Relaxed surfaces of Zr2GeSi3 (Amm2)

Miller indices refer to the conventional cell with roughly a = 3.7 Å, b = 3.7 Å, c = 14.9 Å. A slab's termination, or an adsorbate's site, needn't be the most stable one. Unless it was free, the lattice is the bulk crystal's, which may come from another functional.

A (102) slab (3 Ge, 9 Si and 6 Zr atoms), relaxed in r2SCAN with the first 11 atoms held:
18
Lattice="3.7228 0 0 1.8614 8.3383 0 0 0 23.9528" pbc="T T F"
Si 3.723 6.308 6.283
Si 3.723 2.479 6.583
Zr 1.862 8.102 7.306
Zr 1.861 4.58 7.539
Ge 1.862 1.769 8.129
Si 3.723 6.536 8.59
Si 3.723 4.382 9.561
Si 3.723 0.903 9.902
Zr 1.861 6.469 10.591
Zr 1.861 2.851 10.864
Ge 1.861 0.077 11.553
Si 3.723 4.978 11.929
Si 3.723 2.794 12.862
Si 1.862 7.532 13.36
Zr 1.862 4.739 13.918
Zr 1.861 1.215 14.148
Ge 3.723 6.845 14.94
Si 3.723 3.004 15.173

A (102) slab with H added as an adsorbate (6 Ge, 1 H, 18 Si and 12 Zr atoms), relaxed in r2SCAN with the first 22 atoms held:
37
Lattice="7.4456 0 0 1.8614 8.3383 0 0 0 23.9528" pbc="T T F"
Si 3.722 3.008 6.285
Si 7.445 3.008 6.285
Ge 3.723 6.836 6.52
Ge 7.446 6.836 6.52
Zr 1.861 1.208 7.3
Zr 5.583 1.208 7.3
Zr 1.861 4.733 7.552
Zr 5.584 4.733 7.552
Si 1.862 7.524 8.098
Si 5.584 7.524 8.098
Si 3.722 2.774 8.592
Si 7.445 2.774 8.592
Si 3.723 4.933 9.561
Si 7.446 4.933 9.561
Ge 1.861 0.077 9.9
Ge 5.584 0.077 9.9
Zr 1.861 2.851 10.589
Zr 5.584 2.851 10.589
Zr 1.861 6.469 10.861
Zr 5.584 6.469 10.861
Si 3.723 0.903 11.551
Si 7.446 0.903 11.551
Si 3.724 4.382 11.92
Si 7.447 4.385 11.916
Si 7.444 6.549 12.862
Si 3.726 6.56 12.857
Ge 1.889 1.781 13.316
Ge 5.564 1.783 13.323
Zr 1.878 4.609 13.938
Zr 5.576 4.612 13.942
Zr 1.862 8.111 14.101
Zr 5.582 8.122 14.138
Si 7.448 2.607 14.718
Si 3.717 2.508 14.903
Si 3.718 6.336 15.172
Si 7.453 6.35 15.177
H 7.448 1.53 15.817

A (102) slab with H added as an adsorbate (6 Ge, 1 H, 18 Si and 12 Zr atoms), relaxed in r2SCAN with the first 22 atoms held:
37
Lattice="7.4456 0 0 1.8614 8.3383 0 0 0 23.9528" pbc="T T F"
Si 3.723 6.308 6.283
Si 7.446 6.308 6.283
Si 3.723 2.479 6.583
Si 7.446 2.479 6.583
Zr 1.862 8.102 7.306
Zr 5.585 8.102 7.306
Zr 1.861 4.58 7.539
Zr 5.584 4.58 7.539
Ge 1.862 1.769 8.129
Ge 5.584 1.769 8.129
Si 3.723 6.536 8.59
Si 7.446 6.536 8.59
Si 3.723 4.382 9.561
Si 7.446 4.382 9.561
Si 3.723 0.903 9.902
Si 7.446 0.903 9.902
Zr 1.861 6.469 10.591
Zr 5.584 6.469 10.591
Zr 1.861 2.851 10.864
Zr 5.584 2.851 10.864
Ge 1.861 0.077 11.553
Ge 5.584 0.077 11.553
Si 3.722 4.935 11.913
Si 7.444 4.941 11.92
Si 3.723 2.77 12.864
Si 7.445 2.757 12.858
Si 1.818 7.528 13.332
Si 5.62 7.528 13.339
Zr 1.845 4.717 13.926
Zr 5.594 4.714 13.929
Zr 1.861 1.203 14.118
Zr 5.589 1.203 14.141
Ge 3.721 6.728 14.758
Ge 7.452 6.824 14.954
Si 3.716 2.974 15.178
Si 7.451 2.999 15.172
H 3.719 7.908 15.837

A (102) slab with N added as an adsorbate (6 Ge, 1 N, 18 Si and 12 Zr atoms), relaxed in r2SCAN with the first 22 atoms held:
37
Lattice="7.4456 0 0 1.8614 8.3383 0 0 0 23.9528" pbc="T T F"
Si 3.722 3.008 6.285
Si 7.445 3.008 6.285
Ge 3.723 6.836 6.52
Ge 7.446 6.836 6.52
Zr 1.861 1.208 7.3
Zr 5.583 1.208 7.3
Zr 1.861 4.733 7.552
Zr 5.584 4.733 7.552
Si 1.862 7.524 8.098
Si 5.584 7.524 8.098
Si 3.722 2.774 8.592
Si 7.445 2.774 8.592
Si 3.723 4.933 9.561
Si 7.446 4.933 9.561
Ge 1.861 0.077 9.9
Ge 5.584 0.077 9.9
Zr 1.861 2.851 10.589
Zr 5.584 2.851 10.589
Zr 1.861 6.469 10.861
Zr 5.584 6.469 10.861
Si 3.723 0.903 11.551
Si 7.446 0.903 11.551
Si 3.723 4.351 11.876
Si 7.447 4.371 11.896
Si 3.718 6.52 12.86
Si 7.455 6.53 12.878
Ge 1.86 1.737 13.336
Ge 5.596 1.728 13.317
Zr 1.889 4.533 13.883
Zr 5.555 4.537 13.884
Zr 5.572 8.042 14.149
Zr 1.871 8.042 14.168
Si 3.746 2.418 14.86
Si 7.433 2.58 15.103
Si 3.716 6.244 15.181
N 7.453 4.301 15.316
Si 7.454 6.083 15.253

A (102) slab with N added as an adsorbate (6 Ge, 1 N, 18 Si and 12 Zr atoms), relaxed in r2SCAN with the first 22 atoms held:
37
Lattice="7.4456 0 0 1.8614 8.3383 0 0 0 23.9528" pbc="T T F"
Si 3.723 6.308 6.283
Si 7.446 6.308 6.283
Si 3.723 2.479 6.583
Si 7.446 2.479 6.583
Zr 1.862 8.102 7.306
Zr 5.585 8.102 7.306
Zr 1.861 4.58 7.539
Zr 5.584 4.58 7.539
Ge 1.862 1.769 8.129
Ge 5.584 1.769 8.129
Si 3.723 6.536 8.59
Si 7.446 6.536 8.59
Si 3.723 4.382 9.561
Si 7.446 4.382 9.561
Si 3.723 0.903 9.902
Si 7.446 0.903 9.902
Zr 1.861 6.469 10.591
Zr 5.584 6.469 10.591
Zr 1.861 2.851 10.864
Zr 5.584 2.851 10.864
Ge 1.861 0.077 11.553
Ge 5.584 0.077 11.553
Si 3.744 4.966 11.909
Si 7.422 4.968 11.91
Si 3.753 2.775 12.862
Si 7.414 2.782 12.863
Si 1.839 7.545 13.331
Si 5.586 7.522 13.365
Zr 1.861 4.765 13.854
Zr 5.582 4.777 13.932
Zr 1.851 1.176 14.127
Zr 5.59 1.217 14.191
Ge 3.708 6.835 14.921
Ge 7.447 6.852 14.939
Si 3.616 2.981 15.28
Si 7.545 2.992 15.283
N 1.858 3.133 15.432

A (102) slab with N added as an adsorbate (6 Ge, 1 N, 18 Si and 12 Zr atoms), relaxed in r2SCAN with the first 22 atoms held:
37
Lattice="7.4456 0 0 1.8614 8.3383 0 0 0 23.9528" pbc="T T F"
Si 3.722 3.008 6.285
Si 7.445 3.008 6.285
Ge 3.723 6.836 6.52
Ge 7.446 6.836 6.52
Zr 1.861 1.208 7.3
Zr 5.583 1.208 7.3
Zr 1.861 4.733 7.552
Zr 5.584 4.733 7.552
Si 1.862 7.524 8.098
Si 5.584 7.524 8.098
Si 3.722 2.774 8.592
Si 7.445 2.774 8.592
Si 3.723 4.933 9.561
Si 7.446 4.933 9.561
Ge 1.861 0.077 9.9
Ge 5.584 0.077 9.9
Zr 1.861 2.851 10.589
Zr 5.584 2.851 10.589
Zr 1.861 6.469 10.861
Zr 5.584 6.469 10.861
Si 3.723 0.903 11.551
Si 7.446 0.903 11.551
Si 3.745 4.358 11.91
Si 7.425 4.359 11.91
Si 3.757 6.537 12.866
Si 7.414 6.544 12.864
Ge 1.884 1.761 13.306
Ge 5.579 1.778 13.334
Zr 5.585 4.54 13.946
Zr 1.861 4.553 13.869
Zr 1.872 8.14 14.123
Zr 5.58 8.101 14.193
Si 3.724 2.469 14.889
Si 7.458 2.488 14.866
Si 3.625 6.33 15.286
Si 7.55 6.341 15.283
N 1.864 6.191 15.432
